Relaxed structures: P3121 Se(10-10) on Pm-3m SrZrO3(100)

4 cells of Se(10-10) on 5 of SrZrO3(100), with [1-210] along [010]; the film is strained by +2.9% and −4.0% in the plane and −0.5% along its normal. The learned potential PET-MAD placed the film on the substrate, for up to three pairs of terminations. DFT then relaxed up to 6 Å on each side of the interface, with the rest of the substrate held and the rest of the film rigid, and the same atoms of each slab alone.

The interface (O75Se72Sr25Zr25), relaxed in r2SCAN+rVV10:
197
Lattice="4.1398 0 0 0 20.6991 0 0 0 56" pbc="T T F"
O 0.002 2.064 7.345
Zr 2.068 2.065 7.332
O 2.075 4.136 7.345
O 0.002 6.204 7.345
Zr 2.068 6.205 7.332
O 2.075 8.276 7.345
O 0.002 10.344 7.345
Zr 2.068 10.345 7.332
O 2.075 12.415 7.345
O 0.002 14.483 7.345
Zr 2.068 14.485 7.332
O 2.075 16.555 7.345
O 0.002 18.623 7.345
Zr 2.068 18.624 7.332
O 2.075 20.695 7.345
Sr 4.132 4.134 9.166
Sr 4.132 8.274 9.166
Sr 4.132 12.414 9.166
Sr 4.132 16.554 9.166
Sr 4.132 20.694 9.166
O 2.075 2.068 9.285
O 2.075 6.208 9.285
O 2.075 10.348 9.285
O 2.075 14.487 9.285
O 2.075 18.627 9.285
O 2.084 -0.001 11.374
O 0.004 2.07 11.372
Zr 2.071 2.069 11.377
O 2.084 4.139 11.374
O 0.004 6.21 11.372
Zr 2.071 6.209 11.377
O 2.084 8.279 11.374
O 0.004 10.35 11.372
Zr 2.071 10.349 11.377
O 2.084 12.419 11.374
O 0.004 14.489 11.372
Zr 2.071 14.489 11.377
O 2.084 16.558 11.374
O 0.004 18.629 11.372
Zr 2.071 18.628 11.377
Sr 0 0 13.423
O 2.07 2.07 13.423
Sr 0 4.14 13.423
O 2.07 6.21 13.423
Sr 0 8.28 13.423
O 2.07 10.35 13.423
Sr 0 12.419 13.423
O 2.07 14.489 13.423
Sr 0 16.559 13.423
O 2.07 18.629 13.423
O 2.07 0 15.493
O 0 2.07 15.493
Zr 2.07 2.07 15.493
O 2.07 4.14 15.493
O 0 6.21 15.493
Zr 2.07 6.21 15.493
O 2.07 8.28 15.493
O 0 10.35 15.493
Zr 2.07 10.35 15.493
O 2.07 12.419 15.493
O 0 14.489 15.493
Zr 2.07 14.489 15.493
O 2.07 16.559 15.493
O 0 18.629 15.493
Zr 2.07 18.629 15.493
Sr 0 0 17.563
O 2.07 2.07 17.563
Sr 0 4.14 17.563
O 2.07 6.21 17.563
Sr 0 8.28 17.563
O 2.07 10.35 17.563
Sr 0 12.419 17.563
O 2.07 14.489 17.563
Sr 0 16.559 17.563
O 2.07 18.629 17.563
O 2.07 0 19.633
O 0 2.07 19.633
Zr 2.07 2.07 19.633
O 2.07 4.14 19.633
O 0 6.21 19.633
Zr 2.07 6.21 19.633
O 2.07 8.28 19.633
O 0 10.35 19.633
Zr 2.07 10.35 19.633
O 2.07 12.419 19.633
O 0 14.489 19.633
Zr 2.07 14.489 19.633
O 2.07 16.559 19.633
O 0 18.629 19.633
Zr 2.07 18.629 19.633
O 2.179 6.176 21.64
Sr 4.123 12.385 21.563
Sr 0.002 20.632 21.556
Sr 4.121 4.275 21.705
Sr 4.105 8.216 21.662
O 2.026 10.583 21.704
O 2.054 14.306 21.697
Sr 4.115 16.445 21.709
O 2.088 18.96 21.691
O 2.069 1.852 21.772
O 2.052 16.591 23.341
O 2.125 8.311 23.427
O 2.103 4.158 23.544
O 0.06 6.22 23.603
Zr 2.094 6.26 23.733
O 0.005 18.761 23.696
Zr 2.065 2.07 23.801
Zr 1.996 10.352 23.807
O 4.077 10.504 23.806
Zr 2.021 14.523 23.818
O 4.098 14.501 23.763
Zr 2.066 18.603 23.768
O 4.139 2.113 23.98
O 2.005 12.451 24.167
O 2.065 0.058 24.303
Sr 4.113 4.32 25.566
Sr 4.055 12.434 25.567
O 2.374 6.234 25.721
Sr 3.925 8.415 25.736
Sr 4.128 20.307 25.733
O 1.979 9.891 25.786
O 2.045 14.911 25.788
Sr 4.046 16.416 25.825
O 2.147 18.373 25.778
O 2.073 2.866 25.933
Se 1.86 1.904 27.534
Se 1.63 7.034 28.098
Se 1.661 12.238 28.27
Se 1.732 17.329 28.254
Se 0.433 3.468 28.715
Se 0.284 19.217 29.004
Se 0.277 8.77 29.129
Se 0.256 14.022 29.106
Se 1.81 5.195 29.658
Se 1.783 0.145 29.769
Se 1.709 10.503 29.929
Se 1.717 15.689 29.996
Se 3.884 1.807 31.827
Se 3.812 6.998 31.867
Se 3.792 12.213 31.903
Se 3.778 17.402 31.891
Se 2.427 3.555 32.645
Se 2.377 8.751 32.678
Se 2.353 13.931 32.775
Se 2.359 19.11 32.799
Se 3.817 0.135 33.553
Se 3.817 5.31 33.553
Se 3.817 10.485 33.553
Se 3.817 15.66 33.553
Se 1.749 1.854 35.584
Se 1.749 7.029 35.584
Se 1.749 12.203 35.584
Se 1.749 17.378 35.584
Se 0.303 3.579 36.434
Se 0.303 8.754 36.434
Se 0.303 13.929 36.434
Se 0.303 19.103 36.434
Se 1.747 0.135 37.269
Se 1.747 5.31 37.269
Se 1.747 10.485 37.269
Se 1.747 15.66 37.269
Se 3.819 1.854 39.3
Se 3.819 7.029 39.3
Se 3.819 12.203 39.3
Se 3.819 17.378 39.3
Se 2.373 3.579 40.15
Se 2.373 8.754 40.15
Se 2.373 13.929 40.15
Se 2.373 19.103 40.15
Se 3.817 0.135 40.986
Se 3.817 5.31 40.986
Se 3.817 10.485 40.986
Se 3.817 15.66 40.986
Se 1.749 1.854 43.017
Se 1.749 7.029 43.017
Se 1.749 12.203 43.017
Se 1.749 17.378 43.017
Se 0.303 3.579 43.867
Se 0.303 8.754 43.867
Se 0.303 13.929 43.867
Se 0.303 19.103 43.867
Se 1.708 0.152 44.694
Se 1.708 5.327 44.694
Se 1.708 10.502 44.694
Se 1.708 15.677 44.694
Se 3.763 1.971 46.877
Se 3.763 7.146 46.877
Se 3.763 12.321 46.877
Se 3.763 17.495 46.877
Se 2.358 3.69 47.795
Se 2.358 8.865 47.795
Se 2.358 14.04 47.795
Se 2.358 19.215 47.795
Se 3.737 0.271 48.56
Se 3.737 5.445 48.56
Se 3.737 10.62 48.56
Se 3.737 15.795 48.56

The strained slab of P3121 Se(10-10) alone (Se72), relaxed in r2SCAN+rVV10:
72
Lattice="4.1398 0 0 0 20.6991 0 0 0 33.6" pbc="T T F"
Se 1.698 1.771 6.577
Se 1.696 6.946 6.581
Se 1.698 12.121 6.579
Se 1.698 17.297 6.58
Se 0.294 3.517 7.393
Se 0.293 8.695 7.394
Se 0.295 13.868 7.392
Se 0.295 19.045 7.392
Se 1.717 0.093 8.261
Se 1.715 5.264 8.262
Se 1.716 10.441 8.262
Se 1.716 15.616 8.261
Se 3.785 1.894 10.37
Se 3.785 7.069 10.37
Se 3.785 12.244 10.37
Se 3.785 17.418 10.37
Se 2.355 3.63 11.216
Se 2.355 8.805 11.216
Se 2.355 13.98 11.215
Se 2.355 19.154 11.216
Se 3.791 0.197 12.061
Se 3.791 5.371 12.061
Se 3.791 10.546 12.061
Se 3.791 15.721 12.061
Se 1.723 1.915 14.092
Se 1.723 7.09 14.092
Se 1.723 12.265 14.092
Se 1.723 17.44 14.092
Se 0.278 3.64 14.942
Se 0.278 8.815 14.942
Se 0.278 13.99 14.942
Se 0.278 19.165 14.942
Se 1.721 0.197 15.778
Se 1.721 5.371 15.778
Se 1.721 10.546 15.778
Se 1.721 15.721 15.778
Se 3.793 1.915 17.809
Se 3.793 7.09 17.809
Se 3.793 12.265 17.809
Se 3.793 17.44 17.809
Se 2.348 3.64 18.659
Se 2.348 8.815 18.659
Se 2.348 13.99 18.659
Se 2.348 19.165 18.659
Se 3.791 0.197 19.495
Se 3.791 5.371 19.495
Se 3.791 10.546 19.495
Se 3.791 15.721 19.495
Se 1.723 1.915 21.526
Se 1.723 7.09 21.526
Se 1.723 12.265 21.526
Se 1.723 17.44 21.526
Se 0.278 3.64 22.376
Se 0.278 8.815 22.376
Se 0.278 13.99 22.376
Se 0.278 19.165 22.376
Se 1.683 0.214 23.203
Se 1.683 5.388 23.203
Se 1.683 10.563 23.203
Se 1.683 15.738 23.203
Se 3.738 2.033 25.385
Se 3.738 7.207 25.385
Se 3.738 12.382 25.385
Se 3.738 17.557 25.385
Se 2.333 3.752 26.303
Se 2.333 8.927 26.303
Se 2.333 14.101 26.303
Se 2.333 19.276 26.303
Se 3.711 0.332 27.069
Se 3.711 5.507 27.069
Se 3.711 10.682 27.069
Se 3.711 15.856 27.069

The interface (O75Se72Sr25Zr25), relaxed in r2SCAN+rVV10:
197
Lattice="4.1398 0 0 0 20.6991 0 0 0 56" pbc="T T F"
O 2.052 2.053 7.176
O 2.052 6.193 7.176
O 2.052 10.333 7.176
O 2.052 14.473 7.176
O 2.052 18.613 7.176
Sr 0.012 0.011 7.487
Sr 0.012 4.151 7.487
Sr 0.012 8.29 7.487
Sr 0.012 12.43 7.487
Sr 0.012 16.57 7.487
Zr 2.069 2.069 9.201
Zr 2.069 6.209 9.201
Zr 2.069 10.349 9.201
Zr 2.069 14.488 9.201
Zr 2.069 18.628 9.201
O 4.137 2.063 9.258
O 2.067 4.137 9.258
O 4.137 6.203 9.258
O 2.067 8.277 9.258
O 4.137 10.342 9.258
O 2.067 12.416 9.258
O 4.137 14.482 9.258
O 2.067 16.556 9.258
O 4.137 18.622 9.258
O 2.067 20.696 9.258
O 2.069 2.069 11.333
O 2.069 6.209 11.333
O 2.069 10.348 11.333
O 2.069 14.488 11.333
O 2.069 18.628 11.333
Sr 0 4.137 11.394
Sr 0 8.277 11.394
Sr 0 12.417 11.394
Sr 0 16.557 11.394
Sr 0 20.697 11.394
O 2.07 0 13.389
O 0 2.07 13.389
Zr 2.07 2.07 13.389
O 2.07 4.14 13.389
O 0 6.21 13.389
Zr 2.07 6.21 13.389
O 2.07 8.28 13.389
O 0 10.35 13.389
Zr 2.07 10.35 13.389
O 2.07 12.419 13.389
O 0 14.489 13.389
Zr 2.07 14.489 13.389
O 2.07 16.559 13.389
O 0 18.629 13.389
Zr 2.07 18.629 13.389
Sr 0 0 15.459
O 2.07 2.07 15.459
Sr 0 4.14 15.459
O 2.07 6.21 15.459
Sr 0 8.28 15.459
O 2.07 10.35 15.459
Sr 0 12.419 15.459
O 2.07 14.489 15.459
Sr 0 16.559 15.459
O 2.07 18.629 15.459
O 2.07 0 17.529
O 0 2.07 17.529
Zr 2.07 2.07 17.529
O 2.07 4.14 17.529
O 0 6.21 17.529
Zr 2.07 6.21 17.529
O 2.07 8.28 17.529
O 0 10.35 17.529
Zr 2.07 10.35 17.529
O 2.07 12.419 17.529
O 0 14.489 17.529
Zr 2.07 14.489 17.529
O 2.07 16.559 17.529
O 0 18.629 17.529
Zr 2.07 18.629 17.529
Sr 0 0 19.599
O 2.07 2.07 19.599
Sr 0 4.14 19.599
O 2.07 6.21 19.599
Sr 0 8.28 19.599
O 2.07 10.35 19.599
Sr 0 12.419 19.599
O 2.07 14.489 19.599
Sr 0 16.559 19.599
O 2.07 18.629 19.599
O 2.064 20.696 21.387
O 2.061 12.423 21.49
Zr 2.068 2.046 21.646
O 4.137 6.201 21.619
O 4.128 14.565 21.642
Zr 2.064 18.646 21.639
O 4.139 2.076 21.708
O 2.066 4.119 21.731
Zr 2.065 6.204 21.665
O 2.063 8.28 21.733
O 4.125 10.32 21.695
Zr 2.055 10.364 21.663
Zr 2.057 14.472 21.655
O 4.135 18.567 21.659
O 2.06 16.566 21.858
Sr 4.131 0.012 23.701
O 2.082 1.695 23.715
O 2.04 14.234 23.74
Sr 4.11 16.55 23.729
O 2.073 19.09 23.672
Sr 4.128 4.112 23.841
O 2.086 6.166 23.756
Sr 4.1 8.296 23.835
O 2.031 10.55 23.754
Sr 4.106 12.393 23.911
O 2.036 16.577 25.34
O 4.134 18.586 25.414
O 0.011 2.039 25.509
O 2.072 4.078 25.518
O 2.019 8.272 25.484
Zr 2.041 18.67 25.596
Zr 2.062 1.965 25.678
Zr 2.06 6.171 25.72
O 4.076 10.307 25.718
Zr 2.008 10.368 25.736
Zr 2.021 14.526 25.691
O 4.089 14.532 25.747
O 4.137 6.167 25.838
O 1.947 12.425 25.805
O 2.084 20.661 26.091
Se 3.51 7.956 28.147
Se 3.783 13.154 28.237
Se 3.395 2.931 28.273
Se 3.415 18.611 28.316
Se 2.131 9.773 28.906
Se 2.258 14.908 28.925
Se 2.01 4.726 29.075
Se 1.98 20.286 29.334
Se 3.575 16.754 29.822
Se 3.562 11.489 29.902
Se 3.483 6.4 29.957
Se 3.435 1.287 30.067
Se 1.388 3.003 31.995
Se 1.37 8.156 31.982
Se 1.386 13.309 31.956
Se 1.423 18.493 31.971
Se 4.073 4.717 32.848
Se 4.103 15.051 32.791
Se 4.11 20.226 32.813
Se 4.083 9.878 32.857
Se 1.396 1.267 33.655
Se 1.396 6.442 33.655
Se 1.396 11.617 33.655
Se 1.396 16.792 33.655
Se 3.468 2.986 35.686
Se 3.468 8.161 35.686
Se 3.468 13.336 35.686
Se 3.468 18.51 35.686
Se 2.022 4.711 36.536
Se 2.022 9.886 36.536
Se 2.022 15.061 36.536
Se 2.022 20.236 36.536
Se 3.466 1.267 37.372
Se 3.466 6.442 37.372
Se 3.466 11.617 37.372
Se 3.466 16.792 37.372
Se 1.398 2.986 39.403
Se 1.398 8.161 39.403
Se 1.398 13.336 39.403
Se 1.398 18.51 39.403
Se 4.092 4.711 40.253
Se 4.092 9.886 40.253
Se 4.092 15.061 40.253
Se 4.092 20.236 40.253
Se 1.396 1.267 41.088
Se 1.396 6.442 41.088
Se 1.396 11.617 41.088
Se 1.396 16.792 41.088
Se 3.468 2.986 43.119
Se 3.468 8.161 43.119
Se 3.468 13.336 43.119
Se 3.468 18.51 43.119
Se 2.022 4.711 43.969
Se 2.022 9.886 43.969
Se 2.022 15.061 43.969
Se 2.022 20.236 43.969
Se 3.427 1.284 44.797
Se 3.427 6.459 44.797
Se 3.427 11.634 44.797
Se 3.427 16.809 44.797
Se 1.343 3.103 46.979
Se 1.343 8.278 46.979
Se 1.343 13.453 46.979
Se 1.343 18.628 46.979
Se 4.077 4.822 47.897
Se 4.077 9.997 47.897
Se 4.077 15.172 47.897
Se 4.077 20.347 47.897
Se 1.316 1.403 48.663
Se 1.316 6.578 48.663
Se 1.316 11.752 48.663
Se 1.316 16.927 48.663
